Relaxed structures from a DFT study of Cu substituting for Si at the (112)[1-10] symmetric tilt grain boundary in C11b MoSi2

They can include metastable forms and reference structures, such as a clean host or a free molecule. Learned potentials proposed many of the starting structures, and made any amorphous part.

A periodic cell (CuMo27Si53), relaxed in r2SCAN:
81
Lattice="9.6053 0 0 0 9.6053 0 4.8027 4.8027 11.7272" pbc="T T T"
Mo 3.2 3.203 -0.001
Mo 6.402 3.203 -0.001
Mo 3.199 6.405 -0.001
Mo 6.402 6.406 -0.001
Si 1.535 1.539 1.32
Si 8.066 1.539 1.319
Si 4.801 1.594 1.296
Si 1.591 4.804 1.296
Si 4.801 4.804 1.291
Si 8.011 4.805 1.296
Si 4.801 8.014 1.296
Si 1.536 8.069 1.319
Si 8.067 8.07 1.32
Si 3.196 3.199 2.612
Si 6.406 3.199 2.612
Si 9.603 3.171 2.626
Si 3.196 6.409 2.612
Si 6.406 6.41 2.612
Si 9.604 6.437 2.626
Si 3.168 9.607 2.626
Si 6.434 9.607 2.625
Cu 9.604 9.607 2.57
Mo 1.641 1.644 3.939
Mo 4.801 1.602 3.912
Mo 7.96 1.644 3.94
Mo 4.801 4.805 3.909
Mo 8.004 4.805 3.912
Mo 11.204 4.803 3.912
Mo 1.641 7.964 3.94
Mo 4.801 8.007 3.912
Mo 7.962 7.965 3.939
Si 9.604 9.607 5.098
Si 3.2 3.203 5.204
Si 6.402 3.203 5.204
Si 9.603 3.202 5.202
Si 3.2 6.405 5.204
Si 6.402 6.405 5.204
Si 9.604 6.406 5.202
Si 3.199 9.607 5.202
Si 6.403 9.606 5.202
Si 4.801 4.804 6.531
Si 8.002 4.804 6.531
Si 11.205 4.804 6.531
Si 4.801 8.005 6.531
Si 8.011 8.013 6.521
Si 11.197 8.014 6.521
Si 4.801 11.208 6.531
Si 8.01 11.2 6.521
Si 11.197 11.2 6.521
Mo 6.403 3.202 7.818
Mo 9.604 3.204 7.824
Mo 12.805 3.202 7.818
Mo 6.403 6.406 7.818
Mo 9.604 6.403 7.824
Mo 12.804 6.406 7.818
Mo 6.4 9.606 7.824
Mo 9.604 9.607 7.811
Mo 12.807 9.607 7.824
Si 4.801 4.804 9.103
Si 8.002 4.804 9.11
Si 11.205 4.804 9.11
Si 4.801 8.005 9.11
Si 8.003 8.006 9.107
Si 11.204 8.006 9.107
Si 4.801 11.208 9.11
Si 8.002 11.207 9.107
Si 11.204 11.207 9.107
Si 6.405 6.408 10.441
Si 9.604 6.406 10.443
Si 12.802 6.408 10.441
Si 6.403 9.606 10.443
Si 9.604 9.607 10.442
Si 12.804 9.606 10.443
Si 6.405 12.805 10.441
Si 9.603 12.807 10.443
Si 12.802 12.805 10.441
Mo 4.801 4.804 11.644
Mo 8.008 4.804 11.725
Mo 11.199 4.804 11.725
Mo 14.406 8.012 11.725
Mo 4.801 11.202 11.725

A periodic cell (CuMo56Si111), relaxed in r2SCAN with the first 20 atoms held:
168
Lattice="9.056 0 0 4.528 9.0347 0 0 0 28.2001" pbc="T T T"
Mo 1.132 0.516 0
Mo 5.66 0.516 0
Mo 5.66 5.033 0
Mo 10.188 5.033 0
Si 3.396 4.014 1.13
Si 7.924 4.014 1.13
Si 7.924 8.532 1.13
Si 12.452 8.532 1.13
Si 5.66 2.734 1.343
Si 10.188 2.734 1.343
Si 5.66 7.251 1.343
Si 10.188 7.251 1.343
Si 5.66 2.734 26.857
Si 10.188 2.734 26.857
Si 5.66 7.251 26.857
Si 10.188 7.251 26.857
Si 3.396 4.014 27.07
Si 7.924 4.014 27.07
Si 7.924 8.532 27.07
Si 12.452 8.532 27.07
Mo 3.395 1.693 2.201
Mo 7.924 1.693 2.202
Mo 3.396 6.21 2.201
Mo 7.924 6.21 2.201
Si 1.132 0.558 2.754
Si 5.66 0.558 2.75
Si 5.66 5.076 2.752
Si 10.188 5.075 2.75
Si 3.396 3.955 3.558
Si 7.923 3.954 3.559
Si 7.923 8.472 3.56
Si 12.452 8.473 3.561
Mo 5.659 2.819 4.09
Mo 10.187 2.818 4.093
Mo 5.659 7.337 4.093
Mo 10.187 7.336 4.091
Si 3.395 1.698 4.748
Si 3.396 6.216 4.749
Si 7.923 6.216 4.749
Si 7.924 1.698 4.75
Si 1.131 0.549 5.433
Si 5.659 0.549 5.418
Si 5.659 5.068 5.421
Si 10.187 5.067 5.415
Mo 3.395 3.949 6.088
Mo 7.923 3.949 6.089
Mo 7.921 8.467 6.09
Mo 12.452 8.468 6.092
Si 5.66 2.828 6.711
Si 10.186 2.825 6.712
Si 5.659 7.347 6.718
Si 10.187 7.346 6.71
Si 3.393 1.676 7.401
Si 7.924 1.679 7.411
Si 3.396 6.202 7.406
Si 7.922 6.201 7.406
Mo 1.132 0.556 8.039
Mo 5.657 0.556 8.01
Mo 5.658 5.075 8.014
Mo 10.188 5.076 8.002
Si 3.396 3.96 8.697
Si 7.922 3.959 8.701
Si 7.916 8.478 8.716
Si 12.457 8.478 8.717
Si 10.186 2.794 9.345
Si 5.661 2.81 9.365
Si 5.658 7.346 9.381
Si 10.185 7.32 9.356
Mo 3.397 1.684 10.01
Mo 7.921 1.681 10.011
Mo 3.396 6.204 10.004
Mo 7.919 6.206 10.002
Si 5.669 0.535 10.546
Si 10.184 5.058 10.541
Si 5.662 5.087 10.568
Si 1.124 0.566 10.724
Si 7.925 3.939 11.359
Si 3.4 3.952 11.355
Si 7.898 8.461 11.394
Si 12.47 8.467 11.4
Mo 5.665 2.801 11.888
Mo 10.178 2.881 11.855
Mo 5.657 7.287 11.927
Mo 10.185 7.313 11.891
Si 3.427 1.716 12.637
Si 3.371 6.239 12.748
Si 8.04 1.7 12.777
Si 7.945 6.254 12.752
Si 5.665 0.485 12.96
Si 5.671 4.982 12.972
Si 10.184 5.015 12.968
Cu 1.656 1.769 14.1
Mo 7.963 3.95 14.1
Mo 3.379 3.97 14.1
Mo 8.04 8.42 14.1
Mo 12.275 8.393 14.1
Si 5.6 8.661 14.1
Si 5.665 0.486 15.24
Si 5.671 4.982 15.229
Si 10.184 5.015 15.233
Si 8.04 1.7 15.423
Si 7.946 6.254 15.448
Si 3.371 6.239 15.452
Si 3.427 1.717 15.563
Mo 5.665 2.802 16.312
Mo 10.178 2.881 16.346
Mo 5.657 7.287 16.273
Mo 10.185 7.313 16.309
Si 7.925 3.939 16.841
Si 3.4 3.952 16.846
Si 7.899 8.461 16.806
Si 12.471 8.467 16.801
Si 1.124 0.566 17.476
Si 5.662 5.087 17.632
Si 5.669 0.535 17.654
Si 10.184 5.058 17.659
Mo 3.398 1.683 18.19
Mo 7.921 1.681 18.189
Mo 3.397 6.204 18.196
Mo 7.92 6.206 18.199
Si 5.661 2.81 18.835
Si 5.658 7.346 18.82
Si 10.186 7.32 18.844
Si 10.186 2.793 18.855
Si 3.396 3.96 19.503
Si 7.922 3.959 19.5
Si 7.916 8.478 19.484
Si 12.457 8.478 19.483
Mo 1.132 0.556 20.161
Mo 5.658 0.556 20.191
Mo 5.658 5.075 20.187
Mo 10.188 5.076 20.198
Si 3.394 1.676 20.799
Si 7.924 1.679 20.789
Si 3.396 6.202 20.794
Si 7.922 6.202 20.794
Si 5.66 2.828 21.489
Si 10.186 2.825 21.488
Si 5.659 7.347 21.482
Si 10.187 7.346 21.49
Mo 3.395 3.949 22.112
Mo 7.923 3.948 22.111
Mo 7.921 8.467 22.11
Mo 12.452 8.468 22.108
Si 1.131 0.55 22.767
Si 5.659 0.549 22.782
Si 5.659 5.068 22.779
Si 10.187 5.067 22.785
Si 7.924 1.698 23.45
Si 3.395 1.698 23.451
Si 3.396 6.216 23.451
Si 7.923 6.216 23.451
Mo 5.659 2.819 24.11
Mo 10.187 2.818 24.108
Mo 5.659 7.337 24.107
Mo 10.187 7.336 24.109
Si 3.396 3.955 24.642
Si 7.923 3.954 24.641
Si 7.923 8.472 24.64
Si 12.452 8.473 24.64
Si 1.131 0.558 25.446
Si 5.66 0.558 25.449
Si 5.66 5.076 25.448
Si 10.188 5.075 25.449
Mo 3.395 1.693 25.998
Mo 7.924 1.693 25.998
Mo 3.396 6.21 25.999
Mo 7.924 6.21 25.999

A periodic cell (CuMo56Si111), relaxed in r2SCAN with the first 20 atoms held:
168
Lattice="9.056 0 0 4.528 9.0347 0 0 0 28.2001" pbc="T T T"
Mo 1.132 0.516 0
Mo 5.66 0.516 0
Mo 5.66 5.033 0
Mo 10.188 5.033 0
Si 3.396 4.014 1.13
Si 7.924 4.014 1.13
Si 7.924 8.532 1.13
Si 12.452 8.532 1.13
Si 5.66 2.734 1.343
Si 10.188 2.734 1.343
Si 5.66 7.251 1.343
Si 10.188 7.251 1.343
Si 5.66 2.734 26.857
Si 10.188 2.734 26.857
Si 5.66 7.251 26.857
Si 10.188 7.251 26.857
Si 3.396 4.014 27.07
Si 7.924 4.014 27.07
Si 7.924 8.532 27.07
Si 12.452 8.532 27.07
Mo 3.397 1.694 2.196
Mo 7.923 1.694 2.196
Mo 3.395 6.212 2.196
Mo 7.924 6.212 2.196
Si 1.132 0.558 2.752
Si 5.66 0.559 2.753
Si 5.66 5.075 2.753
Si 10.188 5.077 2.753
Si 3.395 3.958 3.558
Si 7.924 3.958 3.558
Si 7.923 8.475 3.559
Si 12.453 8.475 3.559
Mo 5.66 2.821 4.086
Mo 10.187 2.821 4.081
Mo 5.66 7.337 4.084
Mo 10.188 7.337 4.086
Si 3.395 1.701 4.748
Si 7.924 1.701 4.748
Si 3.396 6.217 4.75
Si 7.923 6.217 4.75
Si 1.131 0.556 5.413
Si 5.659 0.552 5.419
Si 5.659 5.072 5.419
Si 10.188 5.067 5.417
Mo 3.396 3.955 6.083
Mo 7.923 3.955 6.083
Mo 7.929 8.468 6.083
Mo 12.446 8.468 6.083
Si 5.659 2.833 6.713
Si 10.187 2.823 6.724
Si 5.659 7.346 6.719
Si 10.187 7.342 6.715
Si 3.394 1.686 7.404
Si 7.925 1.686 7.404
Si 3.398 6.206 7.409
Si 7.921 6.206 7.409
Mo 1.131 0.552 7.952
Mo 5.659 0.556 8.001
Mo 5.659 5.082 8.01
Mo 10.187 5.07 8.009
Si 3.383 3.953 8.7
Si 7.935 3.953 8.7
Si 7.895 8.493 8.719
Si 12.479 8.493 8.719
Si 10.187 2.723 9.418
Si 5.659 2.822 9.354
Si 10.187 7.327 9.363
Si 5.659 7.376 9.418
Mo 3.456 1.714 10
Mo 7.861 1.714 10
Mo 3.386 6.202 10.008
Mo 7.933 6.202 10.008
Si 5.659 0.544 10.545
Si 10.187 5.044 10.543
Si 5.659 5.08 10.547
Cu 1.131 0.51 10.555
Si 7.857 8.487 11.347
Si 12.517 8.487 11.347
Si 3.395 3.949 11.351
Si 7.922 3.949 11.351
Mo 5.659 2.803 11.909
Mo 10.187 2.862 11.944
Mo 5.659 7.249 11.949
Mo 10.187 7.328 11.907
Si 3.381 1.766 12.734
Si 7.937 1.767 12.734
Si 1.13 0.484 12.846
Si 3.388 6.288 12.755
Si 7.929 6.288 12.755
Si 5.659 0.487 12.958
Si 5.658 4.983 12.97
Si 10.187 5.028 12.97
Mo 3.394 3.976 14.116
Mo 7.923 3.976 14.116
Mo 7.932 8.493 14.124
Mo 12.441 8.493 14.124
Si 1.131 0.463 15.156
Si 5.659 0.47 15.222
Si 5.659 4.993 15.229
Si 10.187 4.993 15.227
Si 3.391 1.755 15.424
Si 7.926 1.755 15.424
Si 3.393 6.276 15.432
Si 7.925 6.276 15.432
Mo 5.659 2.799 16.304
Mo 10.187 2.796 16.294
Mo 5.659 7.319 16.3
Mo 10.187 7.314 16.309
Si 3.396 3.936 16.836
Si 7.922 3.936 16.836
Si 7.922 8.457 16.834
Si 12.452 8.457 16.834
Si 1.131 0.543 17.621
Si 5.659 0.542 17.647
Si 5.659 5.061 17.649
Si 10.187 5.057 17.648
Mo 3.394 1.677 18.194
Mo 7.924 1.677 18.194
Mo 3.395 6.194 18.198
Mo 7.923 6.194 18.198
Si 5.659 2.799 18.838
Si 10.187 2.796 18.834
Si 5.659 7.321 18.835
Si 10.187 7.317 18.841
Si 3.395 3.949 19.504
Si 7.924 3.949 19.504
Si 7.922 8.468 19.502
Si 12.452 8.468 19.502
Mo 1.131 0.55 20.183
Mo 5.659 0.55 20.188
Mo 5.659 5.067 20.189
Mo 10.187 5.067 20.188
Si 3.395 1.673 20.797
Si 7.924 1.673 20.797
Si 3.396 6.191 20.798
Si 7.923 6.191 20.798
Si 5.659 2.821 21.492
Si 10.187 2.82 21.49
Si 5.659 7.338 21.491
Si 10.187 7.338 21.492
Mo 3.395 3.943 22.111
Mo 7.923 3.943 22.111
Mo 7.923 8.461 22.111
Mo 12.451 8.461 22.111
Si 1.131 0.543 22.782
Si 5.659 0.543 22.785
Si 5.659 5.061 22.785
Si 10.187 5.06 22.785
Si 3.395 1.693 23.453
Si 7.923 1.693 23.453
Si 3.396 6.211 23.453
Si 7.923 6.211 23.453
Mo 5.66 2.815 24.108
Mo 10.187 2.815 24.108
Mo 5.66 7.332 24.108
Mo 10.188 7.332 24.108
Si 3.395 3.951 24.643
Si 7.924 3.951 24.643
Si 7.923 8.469 24.643
Si 12.452 8.469 24.643
Si 1.132 0.555 25.452
Si 5.66 0.555 25.453
Si 5.66 5.072 25.453
Si 10.188 5.072 25.453
Mo 3.396 1.691 25.998
Mo 7.924 1.691 25.998
Mo 3.396 6.208 25.998
Mo 7.924 6.208 25.998

A periodic cell (CuMo56Si111), relaxed in r2SCAN with the first 20 atoms held:
168
Lattice="9.056 0 0 4.528 9.0347 0 0 0 28.2001" pbc="T T T"
Mo 1.132 0.516 0
Mo 5.66 0.516 0
Mo 5.66 5.033 0
Mo 10.188 5.033 0
Si 3.396 4.014 1.13
Si 7.924 4.014 1.13
Si 7.924 8.532 1.13
Si 12.452 8.532 1.13
Si 5.66 2.734 1.343
Si 10.188 2.734 1.343
Si 5.66 7.251 1.343
Si 10.188 7.251 1.343
Si 5.66 2.734 26.857
Si 10.188 2.734 26.857
Si 5.66 7.251 26.857
Si 10.188 7.251 26.857
Si 3.396 4.014 27.07
Si 7.924 4.014 27.07
Si 7.924 8.532 27.07
Si 12.452 8.532 27.07
Mo 3.396 1.694 2.196
Mo 7.924 1.694 2.197
Mo 3.396 6.211 2.197
Mo 7.924 6.211 2.197
Si 1.132 0.558 2.748
Si 5.66 0.558 2.748
Si 5.66 5.075 2.748
Si 10.188 5.075 2.748
Si 3.396 3.957 3.556
Si 7.923 3.957 3.555
Si 7.923 8.474 3.556
Si 12.451 8.473 3.556
Mo 5.66 2.82 4.085
Mo 10.187 2.82 4.085
Mo 5.66 7.337 4.085
Mo 10.187 7.337 4.085
Si 3.395 1.699 4.744
Si 7.923 1.699 4.743
Si 3.395 6.217 4.745
Si 7.923 6.217 4.744
Si 1.131 0.551 5.413
Si 5.659 0.551 5.413
Si 5.658 5.069 5.413
Si 10.188 5.069 5.413
Mo 3.395 3.953 6.079
Mo 7.923 3.952 6.08
Mo 7.923 8.468 6.081
Mo 12.451 8.467 6.082
Si 5.658 2.829 6.705
Si 10.188 2.829 6.705
Si 5.659 7.345 6.709
Si 10.187 7.345 6.709
Si 3.395 1.688 7.396
Si 7.923 1.681 7.394
Si 3.395 6.199 7.406
Si 7.923 6.202 7.399
Mo 1.127 0.556 8
Mo 5.663 0.556 8
Mo 5.66 5.08 8.002
Mo 10.186 5.08 8.002
Si 3.395 3.96 8.714
Si 7.923 3.964 8.694
Si 7.923 8.476 8.701
Si 12.451 8.47 8.704
Si 5.658 2.814 9.348
Si 10.188 2.814 9.348
Si 5.66 7.329 9.369
Si 10.186 7.329 9.369
Mo 3.395 1.684 9.939
Mo 7.923 1.678 9.981
Mo 3.395 6.198 10.012
Mo 7.923 6.212 9.999
Si 1.127 0.56 10.548
Si 5.663 0.561 10.548
Si 5.652 5.065 10.551
Si 10.193 5.065 10.551
Si 7.922 3.959 11.344
Si 7.923 8.526 11.413
Si 12.45 8.477 11.394
Si 3.394 3.85 11.455
Mo 5.727 2.827 11.867
Mo 10.118 2.827 11.867
Mo 5.655 7.328 11.905
Mo 10.19 7.328 11.905
Si 7.923 1.748 12.745
Cu 3.394 1.761 12.794
Si 3.395 6.289 12.77
Si 7.922 6.283 12.751
Si 1.301 0.531 12.93
Si 5.486 0.531 12.93
Si 5.641 4.997 12.963
Si 10.203 4.997 12.963
Mo 7.922 3.979 14.105
Mo 12.451 8.5 14.122
Mo 3.394 4.053 14.177
Mo 7.922 8.438 14.172
Si 1.114 0.454 15.205
Si 5.675 0.454 15.204
Si 5.654 4.996 15.234
Si 10.191 4.995 15.234
Si 3.395 1.774 15.336
Si 7.923 1.759 15.42
Si 3.395 6.289 15.441
Si 7.923 6.263 15.45
Mo 5.663 2.795 16.306
Mo 10.183 2.795 16.306
Mo 5.657 7.314 16.318
Mo 10.189 7.314 16.318
Si 3.395 3.93 16.839
Si 7.923 3.933 16.84
Si 7.923 8.464 16.843
Si 12.451 8.457 16.846
Si 1.137 0.546 17.64
Si 5.653 0.546 17.64
Si 5.656 5.057 17.653
Si 10.19 5.057 17.653
Mo 3.395 1.679 18.211
Mo 7.923 1.676 18.206
Mo 3.395 6.195 18.217
Mo 7.923 6.193 18.204
Si 5.66 2.798 18.84
Si 10.186 2.798 18.84
Si 5.659 7.319 18.846
Si 10.187 7.319 18.846
Si 3.395 3.949 19.507
Si 7.923 3.948 19.508
Si 7.923 8.468 19.507
Si 12.451 8.467 19.507
Mo 1.131 0.55 20.194
Mo 5.659 0.55 20.194
Mo 5.661 5.067 20.197
Mo 10.185 5.067 20.197
Si 3.395 1.676 20.798
Si 7.923 1.674 20.801
Si 3.395 6.192 20.804
Si 7.923 6.191 20.803
Si 5.659 2.82 21.495
Si 10.188 2.82 21.495
Si 5.66 7.338 21.496
Si 10.187 7.338 21.496
Mo 3.395 3.944 22.118
Mo 7.923 3.944 22.118
Mo 7.923 8.462 22.117
Mo 12.451 8.461 22.118
Si 1.131 0.545 22.787
Si 5.659 0.545 22.787
Si 5.659 5.061 22.788
Si 10.187 5.061 22.788
Si 3.395 1.694 23.456
Si 7.923 1.694 23.456
Si 3.395 6.211 23.457
Si 7.923 6.211 23.456
Mo 5.659 2.815 24.113
Mo 10.188 2.815 24.113
Mo 5.66 7.333 24.113
Mo 10.187 7.333 24.113
Si 3.395 3.952 24.645
Si 7.923 3.952 24.645
Si 7.923 8.469 24.645
Si 12.451 8.469 24.645
Si 1.132 0.555 25.453
Si 5.66 0.555 25.453
Si 5.66 5.072 25.454
Si 10.188 5.072 25.454
Mo 3.396 1.692 26.001
Mo 7.924 1.692 26.001
Mo 3.396 6.209 26.001
Mo 7.924 6.209 26.001

A periodic cell (CuMo56Si111), relaxed in r2SCAN with the first 20 atoms held:
168
Lattice="9.056 0 0 4.528 9.0347 0 0 0 28.2001" pbc="T T T"
Mo 1.132 0.516 0
Mo 5.66 0.516 0
Mo 5.66 5.033 0
Mo 10.188 5.033 0
Si 3.396 4.014 1.13
Si 7.924 4.014 1.13
Si 7.924 8.532 1.13
Si 12.452 8.532 1.13
Si 5.66 2.734 1.343
Si 10.188 2.734 1.343
Si 5.66 7.251 1.343
Si 10.188 7.251 1.343
Si 5.66 2.734 26.857
Si 10.188 2.734 26.857
Si 5.66 7.251 26.857
Si 10.188 7.251 26.857
Si 3.396 4.014 27.07
Si 7.924 4.014 27.07
Si 7.924 8.532 27.07
Si 12.452 8.532 27.07
Mo 3.396 1.695 2.197
Mo 7.924 1.695 2.196
Mo 3.396 6.211 2.196
Mo 7.924 6.212 2.196
Si 10.188 5.076 2.75
Si 1.132 0.559 2.75
Si 5.66 0.559 2.75
Si 5.66 5.076 2.75
Si 3.396 3.959 3.562
Si 7.924 3.958 3.556
Si 7.924 8.476 3.556
Si 12.452 8.475 3.554
Mo 5.66 2.822 4.084
Mo 10.188 2.821 4.085
Mo 5.66 7.339 4.085
Mo 10.187 7.339 4.085
Si 3.396 1.702 4.747
Si 7.924 1.702 4.744
Si 3.396 6.218 4.745
Si 7.924 6.219 4.745
Si 1.133 0.556 5.413
Si 5.659 0.556 5.413
Si 5.659 5.069 5.414
Si 10.189 5.069 5.414
Mo 3.396 3.956 6.085
Mo 7.924 3.953 6.081
Mo 7.924 8.471 6.083
Mo 12.452 8.473 6.074
Si 5.655 2.833 6.714
Si 10.193 2.833 6.714
Si 5.66 7.346 6.707
Si 10.188 7.346 6.707
Si 3.396 1.697 7.401
Si 7.924 1.687 7.394
Si 3.396 6.2 7.393
Si 7.924 6.2 7.402
Mo 1.133 0.563 8
Mo 5.659 0.563 8
Mo 5.665 5.078 8.004
Mo 10.183 5.078 8.004
Si 7.924 3.958 8.7
Si 7.924 8.475 8.699
Si 12.452 8.481 8.685
Si 3.396 3.982 8.807
Si 5.641 2.807 9.373
Si 10.205 2.807 9.373
Si 5.671 7.327 9.359
Si 10.177 7.328 9.359
Mo 3.396 1.642 9.973
Mo 7.923 1.687 9.993
Mo 7.923 6.199 10.007
Mo 3.396 6.282 9.956
Si 1.128 0.549 10.544
Si 5.663 0.549 10.544
Si 5.58 5.046 10.544
Si 10.268 5.046 10.544
Cu 3.395 4.046 11.435
Si 7.923 3.956 11.355
Si 7.923 8.473 11.363
Si 12.451 8.464 11.351
Mo 5.72 2.772 11.918
Mo 10.126 2.772 11.918
Mo 5.667 7.323 11.9
Mo 10.18 7.323 11.9
Si 3.395 1.856 12.681
Si 3.395 6.264 12.724
Si 7.923 6.271 12.744
Si 7.923 1.767 12.76
Si 5.59 4.981 12.935
Si 10.255 4.982 12.935
Si 1.143 0.483 12.957
Si 5.646 0.483 12.957
Mo 7.922 3.989 14.124
Mo 7.922 8.495 14.109
Mo 12.45 8.489 14.106
Mo 3.394 3.982 14.193
Si 1.133 0.479 15.22
Si 5.656 0.479 15.22
Si 5.673 4.992 15.212
Si 10.172 4.992 15.212
Si 3.395 1.758 15.423
Si 7.923 1.762 15.428
Si 3.395 6.279 15.437
Si 7.923 6.284 15.421
Mo 5.661 2.801 16.309
Mo 10.185 2.801 16.309
Mo 5.66 7.322 16.303
Mo 10.186 7.322 16.303
Si 3.395 3.944 16.844
Si 7.923 3.942 16.838
Si 7.923 8.459 16.836
Si 12.451 8.458 16.837
Si 1.131 0.546 17.647
Si 5.659 0.546 17.648
Si 5.657 5.064 17.644
Si 10.189 5.064 17.644
Mo 3.395 1.68 18.198
Mo 7.923 1.679 18.199
Mo 3.395 6.2 18.205
Mo 7.923 6.199 18.199
Si 5.659 2.803 18.841
Si 10.187 2.803 18.841
Si 5.66 7.32 18.84
Si 10.186 7.32 18.84
Si 3.395 3.953 19.507
Si 7.923 3.953 19.505
Si 7.923 8.47 19.506
Si 12.451 8.47 19.506
Mo 1.132 0.553 20.191
Mo 5.658 0.553 20.191
Mo 5.659 5.07 20.191
Mo 10.187 5.07 20.191
Si 3.395 1.676 20.8
Si 7.923 1.676 20.8
Si 3.395 6.194 20.801
Si 7.923 6.194 20.799
Si 5.659 2.823 21.493
Si 10.187 2.823 21.493
Si 5.659 7.34 21.494
Si 10.187 7.34 21.494
Mo 3.395 3.946 22.114
Mo 7.923 3.946 22.114
Mo 7.923 8.463 22.114
Mo 12.451 8.463 22.114
Si 1.131 0.545 22.787
Si 5.659 0.545 22.787
Si 5.659 5.063 22.787
Si 10.187 5.063 22.787
Si 3.395 1.695 23.455
Si 7.923 1.695 23.455
Si 3.395 6.212 23.455
Si 7.923 6.213 23.455
Mo 5.66 2.816 24.11
Mo 10.187 2.816 24.11
Mo 5.659 7.334 24.11
Mo 10.188 7.334 24.11
Si 3.396 3.952 24.644
Si 7.923 3.953 24.644
Si 7.923 8.47 24.644
Si 12.451 8.47 24.644
Si 1.132 0.555 25.453
Si 5.66 0.555 25.453
Si 5.66 5.073 25.453
Si 10.188 5.073 25.453
Mo 3.396 1.692 25.999
Mo 7.924 1.692 25.999
Mo 3.396 6.209 26
Mo 7.924 6.209 25.999

A periodic cell (CuMo56Si111), relaxed in r2SCAN with the first 20 atoms held:
168
Lattice="9.056 0 0 4.528 9.0347 0 0 0 28.2001" pbc="T T T"
Mo 1.132 0.516 0
Mo 5.66 0.516 0
Mo 5.66 5.033 0
Mo 10.188 5.033 0
Si 3.396 4.014 1.13
Si 7.924 4.014 1.13
Si 7.924 8.532 1.13
Si 12.452 8.532 1.13
Si 5.66 2.734 1.343
Si 10.188 2.734 1.343
Si 5.66 7.251 1.343
Si 10.188 7.251 1.343
Si 5.66 2.734 26.857
Si 10.188 2.734 26.857
Si 5.66 7.251 26.857
Si 10.188 7.251 26.857
Si 3.396 4.014 27.07
Si 7.924 4.014 27.07
Si 7.924 8.532 27.07
Si 12.452 8.532 27.07
Mo 3.395 1.694 2.199
Mo 7.924 1.694 2.199
Mo 3.396 6.212 2.199
Mo 7.924 6.212 2.199
Si 1.132 0.56 2.752
Si 5.66 0.56 2.751
Si 5.66 5.077 2.752
Si 10.188 5.077 2.751
Si 3.396 3.958 3.557
Si 7.923 3.958 3.557
Si 7.923 8.476 3.559
Si 12.451 8.476 3.559
Mo 5.659 2.822 4.088
Mo 10.187 2.822 4.09
Mo 5.659 7.34 4.089
Mo 10.187 7.34 4.089
Si 3.395 1.702 4.748
Si 7.923 1.702 4.748
Si 3.396 6.22 4.747
Si 7.923 6.22 4.747
Si 1.131 0.555 5.422
Si 5.659 0.554 5.418
Si 5.659 5.073 5.416
Si 10.187 5.073 5.414
Mo 3.395 3.955 6.086
Mo 7.923 3.955 6.086
Mo 7.921 8.473 6.087
Mo 12.453 8.473 6.087
Si 5.659 2.831 6.711
Si 10.187 2.831 6.711
Si 5.659 7.351 6.714
Si 10.187 7.351 6.713
Si 3.396 1.686 7.405
Si 7.922 1.686 7.405
Si 3.395 6.208 7.403
Si 7.923 6.208 7.403
Mo 1.131 0.564 8.023
Mo 5.659 0.563 8.007
Mo 5.659 5.081 8.007
Mo 10.187 5.084 8
Si 3.395 3.966 8.702
Si 7.923 3.966 8.702
Si 7.922 8.483 8.717
Si 12.451 8.483 8.717
Si 5.659 2.816 9.364
Si 10.187 2.82 9.356
Si 5.659 7.335 9.366
Si 10.187 7.333 9.368
Mo 3.402 1.695 10
Mo 7.915 1.695 10
Mo 3.392 6.211 9.997
Mo 7.926 6.211 9.997
Si 10.187 5.075 10.547
Si 1.131 0.576 10.601
Si 5.659 0.55 10.555
Si 5.659 5.082 10.556
Si 3.4 3.951 11.367
Si 7.917 3.951 11.367
Si 7.885 8.489 11.43
Si 12.488 8.489 11.43
Mo 5.659 2.805 11.896
Mo 10.186 2.895 11.864
Mo 5.658 7.252 11.875
Mo 10.186 7.333 11.905
Si 3.307 1.742 12.766
Si 8.009 1.742 12.767
Si 3.401 6.293 12.761
Si 7.916 6.293 12.761
Cu 1.13 0.527 12.923
Si 5.658 0.497 12.963
Si 5.658 4.989 12.962
Si 10.186 5.037 12.964
Mo 3.392 3.972 14.117
Mo 7.924 3.972 14.117
Mo 7.994 8.481 14.149
Mo 12.378 8.481 14.149
Si 1.13 0.441 15.091
Si 5.658 0.458 15.231
Si 5.658 4.984 15.226
Si 10.186 4.981 15.225
Si 3.381 1.742 15.423
Si 7.936 1.742 15.423
Si 3.388 6.273 15.437
Si 7.929 6.273 15.437
Mo 5.658 2.797 16.31
Mo 10.186 2.789 16.291
Mo 5.659 7.31 16.301
Mo 10.187 7.301 16.316
Si 3.397 3.928 16.837
Si 7.92 3.928 16.837
Si 7.921 8.457 16.829
Si 12.451 8.457 16.829
Si 1.131 0.541 17.594
Si 5.659 0.537 17.647
Si 5.659 5.061 17.645
Si 10.187 5.052 17.646
Mo 3.394 1.673 18.201
Mo 7.923 1.673 18.201
Mo 3.394 6.189 18.202
Mo 7.923 6.189 18.202
Si 5.659 2.798 18.838
Si 10.187 2.789 18.83
Si 5.659 7.319 18.832
Si 10.187 7.312 18.844
Si 3.394 3.945 19.502
Si 7.924 3.945 19.502
Si 7.921 8.464 19.499
Si 12.453 8.464 19.499
Mo 1.131 0.547 20.181
Mo 5.659 0.547 20.191
Mo 5.659 5.066 20.191
Mo 10.187 5.064 20.19
Si 3.394 1.671 20.796
Si 7.923 1.671 20.796
Si 3.395 6.189 20.799
Si 7.923 6.189 20.799
Si 5.659 2.818 21.491
Si 10.187 2.817 21.488
Si 5.659 7.337 21.488
Si 10.187 7.336 21.491
Mo 3.395 3.942 22.113
Mo 7.923 3.942 22.113
Mo 7.923 8.459 22.113
Mo 12.451 8.459 22.113
Si 1.131 0.542 22.779
Si 5.659 0.542 22.784
Si 5.659 5.06 22.784
Si 10.187 5.059 22.784
Si 3.395 1.692 23.453
Si 7.923 1.692 23.453
Si 3.395 6.21 23.453
Si 7.923 6.21 23.453
Mo 5.659 2.814 24.11
Mo 10.187 2.814 24.108
Mo 5.659 7.332 24.11
Mo 10.187 7.331 24.11
Si 3.395 3.951 24.643
Si 7.923 3.951 24.643
Si 7.923 8.468 24.642
Si 12.452 8.468 24.642
Si 1.131 0.555 25.45
Si 5.659 0.554 25.451
Si 5.66 5.072 25.451
Si 10.188 5.072 25.451
Mo 3.395 1.691 25.999
Mo 7.924 1.691 25.999
Mo 3.396 6.208 25.999
Mo 7.924 6.208 25.999
